Relaxed surfaces of Ga2TeSe (R3m)

Miller indices refer to the conventional cell with roughly a = 3.9 Å, c = 24.3 Å. A slab's termination, or an adsorbate's site, needn't be the most stable one. Unless it was free, the lattice is the bulk crystal's, which may come from another functional.

A (01-15) slab (12 Ga, 6 Se and 6 Te atoms), relaxed in r2SCAN+rVV10 with the first 11 atoms held:
24
Lattice="3.9218 0 0 1.9609 10.0008 0 0 0 30.0023" pbc="T T F"
Te 3.922 0.56 11.609
Se 3.922 4.652 11.672
Ga 1.961 8.193 12.73
Ga 3.922 4.269 14.156
Te 3.922 8.638 14.409
Se 1.961 2.73 14.472
Ga 3.922 6.27 15.53
Ga 1.961 2.346 16.956
Te 1.961 6.715 17.209
Se 3.922 0.808 17.272
Ga 1.961 4.348 18.33
Ga 2.961 9.668 7.172
Te 2.922 1.415 7.813
Ga 3.597 7.816 8.763
Se 1.673 6.307 8.911
Ga 3.968 9.96 9.97
Ga 1.928 6.156 11.407
Ga 3.922 0.399 19.7
Se 3.922 8.939 20.028
Te 3.922 4.699 20.078
Ga 3.922 2.29 21.196
Ga 3.922 9.358 22.52
Te 1.961 2.054 22.909
Se 1.961 8.361 23.419
